Relaxed structures: P4/mbm V3B2(100) on I-42d MgSiAs2(101)

4 cells of V3B2(100) on 2 of MgSiAs2(101), with [010] along [010]; the film is strained by +3.6% and +1.5% in the plane and −0.7% along its normal. The learned potential PET-MAD placed the film on the substrate, for up to three pairs of terminations. DFT then relaxed up to 6 Å on each side of the interface, with the rest of the substrate held and the rest of the film rigid, and the same atoms of each slab alone.

The interface (40 As, 32 B, 20 Mg, 20 Si and 48 V atoms), relaxed in r2SCAN+rVV10:
160
Lattice="5.9008 0 0 0 12.1927 0 0 0 50.4" pbc="T T F"
As 3.879 5.137 7.289
Mg 3.267 7.622 8.108
As 4.473 9.982 8.286
Mg 0.896 1.239 8.376
As 1.822 3.892 8.414
Si 5.691 5.374 8.939
Si 2.836 11.668 8.878
As 1.031 7.398 9.423
As 4.349 1.261 9.6
Si 5.776 9.337 10.185
Si 3.106 3.167 10.329
As 1.506 10.967 10.761
As 4.457 4.982 10.885
Mg 2.785 6.966 11.496
Mg 0.028 0.725 11.64
As 1.72 2.644 12.188
As 4.617 8.751 12.197
Mg 0 4.532 12.88
Mg 2.95 10.628 12.88
As 4.426 0.419 13.712
As 1.475 6.516 13.712
Si 2.95 2.197 14.171
Si 0 8.294 14.171
As 4.213 4.079 14.817
As 1.262 10.175 14.817
Si 2.95 5.96 15.462
Si 0 12.056 15.462
As 1.475 1.641 15.921
As 4.426 7.738 15.921
Mg 0 3.625 16.753
Mg 2.95 9.722 16.753
As 1.688 5.507 17.398
As 4.638 11.603 17.398
Mg 2.95 1.291 18.044
Mg 0 7.388 18.044
As 4.426 3.275 18.875
As 1.475 9.372 18.875
Si 2.95 5.053 19.335
Si 0 11.15 19.335
As 1.262 0.838 19.98
As 4.213 6.934 19.98
Si 0 2.719 20.626
Si 2.95 8.815 20.626
As 1.475 4.497 21.085
As 4.426 10.594 21.085
Mg 2.95 0.385 21.917
Mg 0 6.481 21.917
As 4.638 2.266 22.562
As 1.688 8.362 22.562
Mg 2.95 4.147 23.208
Mg 0 10.243 23.208
As 1.475 0.035 24.039
As 4.426 6.131 24.039
Si 0 1.813 24.499
Si 2.95 7.909 24.499
As 1.262 3.694 25.144
As 4.213 9.79 25.144
Si 0 5.575 25.789
Si 2.95 11.671 25.789
As 4.426 1.257 26.249
As 1.475 7.353 26.249
Mg 2.95 3.241 27.08
Mg 0 9.337 27.08
As 1.631 11.256 27.665
As 4.76 5.154 27.847
Mg 5.862 0.94 28.338
Mg 2.813 6.941 28.464
As 4.446 8.851 29.066
As 1.473 2.781 29.226
Si 3.099 10.661 29.359
Si 0.233 4.689 29.819
As 4.119 0.369 30.206
Mg 4.898 7.171 30.927
As 1.56 6.505 30.95
Si 2.418 1.756 31.132
As 4.021 4.554 31.099
As 1.873 10.08 31.291
Mg 0.183 12.113 31.798
As 0.026 2.967 32.324
Si 5.804 9.156 32.412
V 3.247 12.142 32.844
V 3.274 6.026 32.927
V 3.376 2.998 32.965
V 3.336 9.08 32.964
B 4.887 1.449 33.332
B 4.923 4.597 33.32
B 4.838 7.55 33.305
B 4.856 10.63 33.312
V 1.311 7.526 33.713
V 1.411 1.464 33.751
V 1.365 4.537 33.757
V 1.359 10.605 33.829
B 3.615 1.453 34.512
B 3.619 4.529 34.508
B 3.57 7.553 34.509
B 3.603 10.629 34.497
V 5.374 12.142 34.823
V 5.35 3.002 34.889
V 5.362 6.053 34.852
V 5.326 9.086 34.917
V 2.37 6.046 35.626
V 2.38 9.096 35.639
V 2.385 12.137 35.636
V 2.391 2.997 35.651
B 0.726 1.47 36.007
B 0.724 4.523 36.008
B 0.72 7.568 36.003
B 0.708 10.621 36.025
V 4.316 1.474 36.67
V 4.312 4.522 36.664
V 4.306 7.565 36.669
V 4.303 10.618 36.671
B 2.017 1.471 37.276
B 2.018 4.524 37.274
B 2.011 7.564 37.272
B 2.016 10.619 37.282
V 0.329 2.996 37.66
V 0.322 6.045 37.662
V 0.327 9.093 37.665
V 0.324 12.143 37.664
V 3.276 2.996 38.467
V 3.276 6.044 38.467
V 3.276 9.093 38.467
V 3.276 12.141 38.467
B 4.962 1.473 38.852
B 4.962 4.521 38.852
B 4.962 7.569 38.852
B 4.962 10.617 38.852
V 1.358 1.472 39.457
V 1.358 4.52 39.457
V 1.358 7.568 39.457
V 1.358 10.616 39.457
B 3.661 1.473 40.126
B 3.661 4.521 40.126
B 3.661 7.569 40.126
B 3.661 10.618 40.126
V 5.323 2.997 40.498
V 5.323 6.045 40.498
V 5.323 9.093 40.498
V 5.323 12.141 40.498
V 2.405 2.998 41.266
V 2.405 6.046 41.266
V 2.405 9.094 41.266
V 2.405 12.142 41.266
B 0.635 1.472 41.617
B 0.635 4.521 41.617
B 0.635 7.569 41.617
B 0.635 10.617 41.617
V 4.291 1.467 42.401
V 4.291 4.515 42.401
V 4.291 7.564 42.401
V 4.291 10.612 42.401
B 1.909 1.472 42.776
B 1.909 4.52 42.776
B 1.909 7.569 42.776
B 1.909 10.617 42.776
V 0.458 2.994 43.143
V 0.458 6.043 43.143
V 0.458 9.091 43.143
V 0.458 12.139 43.143

The strained slab of P4/mbm V3B2(100) alone (32 B and 48 V atoms), relaxed in r2SCAN+rVV10:
80
Lattice="5.9008 0 0 0 12.1927 0 0 0 24" pbc="T T F"
V 3.366 3.006 6.912
V 3.366 6.054 6.912
V 3.366 9.102 6.912
V 3.366 12.15 6.912
B 4.838 1.482 7.276
B 4.838 4.53 7.275
B 4.838 7.578 7.276
B 4.838 10.626 7.275
V 1.352 1.482 7.668
V 1.352 4.53 7.668
V 1.352 7.578 7.668
V 1.352 10.626 7.668
B 3.572 1.482 8.462
B 3.572 4.53 8.461
B 3.572 7.578 8.461
B 3.572 10.626 8.461
V 5.368 3.006 8.784
V 5.368 6.054 8.784
V 5.368 9.102 8.784
V 5.368 12.15 8.784
V 2.377 3.006 9.573
V 2.377 6.054 9.573
V 2.377 9.102 9.573
V 2.377 12.15 9.573
B 0.728 1.482 9.939
B 0.728 4.53 9.939
B 0.728 7.578 9.939
B 0.728 10.626 9.939
V 4.319 1.482 10.595
V 4.319 4.53 10.595
V 4.319 7.578 10.595
V 4.319 10.626 10.595
B 2.018 1.482 11.209
B 2.018 4.53 11.209
B 2.018 7.578 11.209
B 2.018 10.626 11.209
V 0.326 3.006 11.595
V 0.326 6.054 11.595
V 0.326 9.102 11.595
V 0.326 12.15 11.595
V 3.281 3.006 12.399
V 3.281 6.054 12.399
V 3.281 9.102 12.399
V 3.281 12.15 12.399
B 4.967 1.482 12.784
B 4.967 4.531 12.784
B 4.967 7.579 12.784
B 4.967 10.627 12.784
V 1.363 1.481 13.39
V 1.363 4.529 13.39
V 1.363 7.578 13.39
V 1.363 10.626 13.39
B 3.667 1.483 14.059
B 3.667 4.531 14.059
B 3.667 7.579 14.059
B 3.667 10.627 14.059
V 5.328 3.006 14.43
V 5.328 6.054 14.43
V 5.328 9.102 14.43
V 5.328 12.151 14.43
V 2.41 3.007 15.199
V 2.41 6.055 15.199
V 2.41 9.104 15.199
V 2.41 12.152 15.199
B 0.64 1.482 15.55
B 0.64 4.53 15.55
B 0.64 7.578 15.55
B 0.64 10.627 15.55
V 4.296 1.477 16.333
V 4.296 4.525 16.333
V 4.296 7.573 16.333
V 4.296 10.621 16.333
B 1.915 1.482 16.708
B 1.915 4.53 16.708
B 1.915 7.578 16.708
B 1.915 10.626 16.708
V 0.463 3.004 17.075
V 0.463 6.052 17.075
V 0.463 9.1 17.075
V 0.463 12.149 17.075

The interface (40 As, 32 B, 20 Mg, 20 Si and 48 V atoms), relaxed in r2SCAN+rVV10:
160
Lattice="5.9008 0 0 0 12.1927 0 0 0 50.4" pbc="T T F"
As 1.973 11.892 6.939
Mg 0.703 9.879 7.779
Mg 0.472 1.369 8.214
As 1.628 3.747 8.521
As 4.248 9.484 8.712
Si 2.984 11.473 8.98
Si 0.31 5.349 9.55
As 1.258 7.453 9.475
As 4.251 1.155 9.74
Si 3 3.054 10.334
Si 5.794 9.175 10.458
As 4.375 4.934 10.849
As 1.496 10.916 10.817
Mg 2.864 6.967 11.554
Mg 0.037 0.71 11.699
As 1.713 2.647 12.291
As 4.6 8.711 12.388
Mg 0 4.532 12.964
Mg 2.95 10.628 12.964
As 4.426 0.419 13.796
As 1.475 6.516 13.796
Si 2.95 2.197 14.255
Si 0 8.294 14.255
As 4.213 4.079 14.9
As 1.262 10.175 14.9
Si 2.95 5.96 15.546
Si 0 12.056 15.546
As 1.475 1.641 16.005
As 4.426 7.738 16.005
Mg 0 3.625 16.837
Mg 2.95 9.722 16.837
As 1.688 5.507 17.482
As 4.638 11.603 17.482
Mg 2.95 1.291 18.128
Mg 0 7.388 18.128
As 4.426 3.275 18.959
As 1.475 9.372 18.959
Si 2.95 5.053 19.419
Si 0 11.15 19.419
As 1.262 0.838 20.064
As 4.213 6.934 20.064
Si 0 2.719 20.709
Si 2.95 8.815 20.709
As 1.475 4.497 21.169
As 4.426 10.594 21.169
Mg 2.95 0.385 22
Mg 0 6.481 22
As 4.638 2.266 22.646
As 1.688 8.362 22.646
Mg 2.95 4.147 23.291
Mg 0 10.243 23.291
As 1.475 0.035 24.123
As 4.426 6.131 24.123
Si 0 1.813 24.582
Si 2.95 7.909 24.582
As 1.262 3.694 25.228
As 4.213 9.79 25.228
Si 0 5.575 25.873
Si 2.95 11.671 25.873
As 4.426 1.257 26.332
As 1.475 7.353 26.332
Mg 2.95 3.241 27.164
Mg 0 9.337 27.164
As 4.609 5.156 27.77
As 1.647 11.304 27.83
Mg 5.898 1.053 28.511
Mg 2.717 6.739 28.62
As 4.199 8.838 29.018
As 1.633 2.851 29.243
Si 0.048 4.485 29.556
Si 2.964 10.736 29.686
Si 5.854 8.393 30.616
As 4.664 12.13 30.622
As 1.123 6.322 30.772
As 4.729 3.652 31.309
As 1.385 10.054 31.47
Mg 2.269 3.113 31.684
Mg 3.855 9.502 32.062
As 3.856 6.537 32.486
Si 3.684 0.583 32.601
V 5.88 5.025 33.047
V 5.89 7.933 33.032
V 5.778 11.334 32.996
V 5.701 2.183 33.111
B 3.471 2.136 33.831
B 3.534 11.196 33.819
B 3.503 5.013 33.865
B 3.566 8.076 33.882
V 1.719 0.551 34.139
V 1.775 9.64 34.116
V 1.83 6.568 34.194
V 1.738 3.579 34.293
V 4.78 9.652 34.831
V 4.762 0.526 34.925
V 4.751 3.552 34.928
V 4.796 6.583 34.944
B 0.53 11.175 35.233
B 0.5 2.04 35.304
B 0.518 5.08 35.307
B 0.553 8.13 35.265
V 2.785 2.023 35.934
V 2.811 8.128 35.91
V 2.793 11.161 35.877
V 2.803 5.091 35.95
B 5.126 8.139 36.533
B 5.113 11.173 36.525
B 5.102 2.03 36.57
B 5.117 5.082 36.574
V 0.889 0.502 36.942
V 0.893 9.654 36.932
V 0.879 3.555 36.983
V 0.904 6.611 36.954
V 3.851 0.506 37.716
V 3.847 3.556 37.734
V 3.861 6.609 37.723
V 3.861 9.656 37.71
B 2.159 2.029 38.117
B 2.16 5.084 38.122
B 2.168 8.136 38.104
B 2.167 11.173 38.095
V 5.771 2.032 38.748
V 5.771 5.08 38.748
V 5.771 8.128 38.748
V 5.771 11.177 38.748
B 3.476 2.034 39.353
B 3.476 5.082 39.353
B 3.476 8.131 39.353
B 3.476 11.179 39.353
V 1.763 0.51 39.753
V 1.763 3.558 39.753
V 1.763 6.606 39.753
V 1.763 9.654 39.753
V 4.748 0.509 40.528
V 4.748 3.558 40.528
V 4.748 6.606 40.528
V 4.748 9.654 40.528
B 0.519 2.034 40.987
B 0.519 5.082 40.987
B 0.519 8.13 40.987
B 0.519 11.178 40.987
V 2.818 2.032 41.507
V 2.818 5.08 41.507
V 2.818 8.128 41.507
V 2.818 11.176 41.507
B 5.058 2.032 42.205
B 5.058 5.08 42.205
B 5.058 8.128 42.205
B 5.058 11.176 42.205
V 0.885 0.51 42.619
V 0.885 3.558 42.619
V 0.885 6.606 42.619
V 0.885 9.654 42.619
V 3.697 0.508 43.279
V 3.697 3.556 43.279
V 3.697 6.604 43.279
V 3.697 9.653 43.279
B 2.201 2.032 43.506
B 2.201 5.08 43.506
B 2.201 8.129 43.506
B 2.201 11.177 43.506

The strained slab of P4/mbm V3B2(100) alone (32 B and 48 V atoms), relaxed in r2SCAN+rVV10:
80
Lattice="5.9008 0 0 0 12.1927 0 0 0 24" pbc="T T F"
V 5.643 2.05 6.839
V 5.643 5.099 6.839
V 5.643 8.147 6.839
V 5.643 11.195 6.839
B 3.507 2.051 7.498
B 3.507 5.099 7.498
B 3.507 8.147 7.498
B 3.507 11.195 7.498
V 1.817 0.527 7.803
V 1.817 3.575 7.803
V 1.817 6.623 7.803
V 1.817 9.671 7.803
V 4.777 0.527 8.531
V 4.777 3.575 8.531
V 4.777 6.623 8.531
V 4.777 9.671 8.531
B 0.539 2.051 8.925
B 0.539 5.099 8.925
B 0.539 8.147 8.925
B 0.539 11.195 8.925
V 2.791 2.051 9.569
V 2.791 5.099 9.569
V 2.791 8.147 9.569
V 2.791 11.195 9.569
B 5.121 2.051 10.213
B 5.121 5.099 10.213
B 5.121 8.147 10.213
B 5.121 11.195 10.213
V 0.897 0.527 10.601
V 0.897 3.575 10.601
V 0.897 6.623 10.601
V 0.897 9.671 10.601
V 3.862 0.527 11.368
V 3.862 3.575 11.368
V 3.862 6.623 11.368
V 3.862 9.671 11.368
B 2.17 2.051 11.763
B 2.17 5.099 11.763
B 2.17 8.147 11.763
B 2.17 11.196 11.763
V 5.779 2.05 12.401
V 5.779 5.098 12.401
V 5.779 8.146 12.401
V 5.779 11.195 12.401
B 3.483 2.052 13.006
B 3.483 5.1 13.006
B 3.483 8.149 13.006
B 3.483 11.197 13.006
V 1.77 0.528 13.406
V 1.77 3.576 13.406
V 1.77 6.624 13.406
V 1.77 9.672 13.406
V 4.755 0.527 14.181
V 4.755 3.575 14.181
V 4.755 6.624 14.181
V 4.755 9.672 14.181
B 0.526 2.051 14.64
B 0.526 5.1 14.64
B 0.526 8.148 14.64
B 0.526 11.196 14.64
V 2.826 2.05 15.16
V 2.826 5.098 15.16
V 2.826 8.146 15.16
V 2.826 11.194 15.16
B 5.065 2.049 15.858
B 5.065 5.098 15.858
B 5.065 8.146 15.858
B 5.065 11.194 15.858
V 0.892 0.528 16.272
V 0.892 3.576 16.272
V 0.892 6.624 16.272
V 0.892 9.672 16.272
V 3.704 0.526 16.932
V 3.704 3.574 16.932
V 3.704 6.622 16.932
V 3.704 9.671 16.932
B 2.208 2.05 17.159
B 2.208 5.098 17.159
B 2.208 8.146 17.159
B 2.208 11.195 17.159

The interface (40 As, 32 B, 20 Mg, 20 Si and 48 V atoms), relaxed in r2SCAN+rVV10:
160
Lattice="5.9008 0 0 0 12.1927 0 0 0 50.4" pbc="T T F"
As 3.879 5.137 7.195
Mg 3.267 7.622 8.013
As 4.473 9.982 8.191
Mg 0.896 1.239 8.282
As 1.822 3.892 8.32
Si 5.691 5.374 8.844
Si 2.836 11.668 8.783
As 1.031 7.398 9.328
As 4.349 1.261 9.505
Si 5.776 9.337 10.091
Si 3.106 3.167 10.235
As 1.506 10.967 10.666
As 4.457 4.982 10.79
Mg 2.785 6.966 11.401
Mg 0.028 0.725 11.545
As 1.72 2.644 12.094
As 4.617 8.751 12.102
Mg 0 4.532 12.786
Mg 2.95 10.628 12.786
As 4.426 0.419 13.617
As 1.475 6.516 13.617
Si 2.95 2.197 14.076
Si 0 8.294 14.076
As 4.213 4.079 14.722
As 1.262 10.175 14.722
Si 2.95 5.96 15.367
Si 0 12.056 15.367
As 1.475 1.641 15.827
As 4.426 7.738 15.827
Mg 0 3.625 16.658
Mg 2.95 9.722 16.658
As 1.688 5.507 17.304
As 4.638 11.603 17.304
Mg 2.95 1.291 17.949
Mg 0 7.388 17.949
As 4.426 3.275 18.781
As 1.475 9.372 18.781
Si 2.95 5.053 19.24
Si 0 11.15 19.24
As 1.262 0.838 19.886
As 4.213 6.934 19.886
Si 0 2.719 20.531
Si 2.95 8.815 20.531
As 1.475 4.497 20.99
As 4.426 10.594 20.99
Mg 2.95 0.385 21.822
Mg 0 6.481 21.822
As 4.638 2.266 22.467
As 1.688 8.362 22.467
Mg 2.95 4.147 23.113
Mg 0 10.243 23.113
As 1.475 0.035 23.945
As 4.426 6.131 23.945
Si 0 1.813 24.404
Si 2.95 7.909 24.404
As 1.262 3.694 25.049
As 4.213 9.79 25.049
Si 0 5.575 25.695
Si 2.95 11.671 25.695
As 4.426 1.257 26.154
As 1.475 7.353 26.154
Mg 2.95 3.241 26.986
Mg 0 9.337 26.986
As 4.621 5.144 27.605
As 1.731 11.166 27.699
Mg 0.104 0.912 28.148
Mg 2.908 7.042 28.259
As 1.521 2.879 29.049
As 4.361 8.924 29.194
Si 0.132 4.771 29.423
Si 2.897 10.703 29.783
As 4.345 0.348 30.106
As 1.225 6.69 30.206
Si 3.213 2.314 30.654
Si 4.958 7.519 31.103
Mg 0.652 11.668 31.226
As 4.572 4.605 31.382
Mg 1.403 4.722 31.886
As 0.223 9.359 31.947
As 1.31 1.724 32.24
V 3.396 0.166 32.67
V 3.441 6.365 32.705
V 3.259 9.388 32.756
V 3.4 3.089 32.876
B 1.15 0.048 33.551
B 1.152 3.224 33.648
B 1.19 6.293 33.64
B 1.199 9.243 33.654
V 5.28 7.769 33.846
V 5.283 1.652 33.928
V 5.294 4.74 33.885
V 5.28 10.818 33.88
V 2.379 1.632 34.644
V 2.38 4.729 34.636
V 2.416 7.76 34.638
V 2.419 10.794 34.609
B 4.044 0.133 34.988
B 4.048 3.193 35.028
B 4.057 6.24 34.982
B 4.055 9.285 34.977
V 0.417 0.14 35.64
V 0.407 3.19 35.657
V 0.414 6.246 35.653
V 0.428 9.287 35.656
B 2.746 0.129 36.278
B 2.729 3.188 36.282
B 2.745 6.243 36.277
B 2.745 9.289 36.276
V 4.418 1.659 36.679
V 4.412 4.718 36.676
V 4.433 7.761 36.667
V 4.424 10.807 36.665
V 1.478 1.66 37.445
V 1.483 4.712 37.442
V 1.486 7.76 37.447
V 1.483 10.807 37.446
B 5.691 0.139 37.834
B 5.687 3.188 37.839
B 5.691 6.239 37.837
B 5.691 9.286 37.837
V 3.399 0.139 38.472
V 3.399 3.187 38.472
V 3.399 6.236 38.472
V 3.399 9.284 38.472
B 1.103 0.141 39.078
B 1.103 3.19 39.078
B 1.103 6.238 39.078
B 1.103 9.286 39.078
V 5.291 1.665 39.478
V 5.291 4.713 39.478
V 5.291 7.761 39.478
V 5.291 10.81 39.478
V 2.375 1.665 40.252
V 2.375 4.713 40.252
V 2.375 7.761 40.252
V 2.375 10.809 40.252
B 4.047 0.141 40.711
B 4.047 3.189 40.711
B 4.047 6.237 40.711
B 4.047 9.285 40.711
V 0.446 0.139 41.231
V 0.446 3.187 41.231
V 0.446 6.235 41.231
V 0.446 9.284 41.231
B 2.685 0.139 41.93
B 2.685 3.187 41.93
B 2.685 6.235 41.93
B 2.685 9.283 41.93
V 4.413 1.665 42.344
V 4.413 4.713 42.344
V 4.413 7.762 42.344
V 4.413 10.81 42.344
V 1.324 1.663 43.003
V 1.324 4.712 43.003
V 1.324 7.76 43.003
V 1.324 10.808 43.003
B 5.729 0.139 43.231
B 5.729 3.188 43.231
B 5.729 6.236 43.231
B 5.729 9.284 43.231
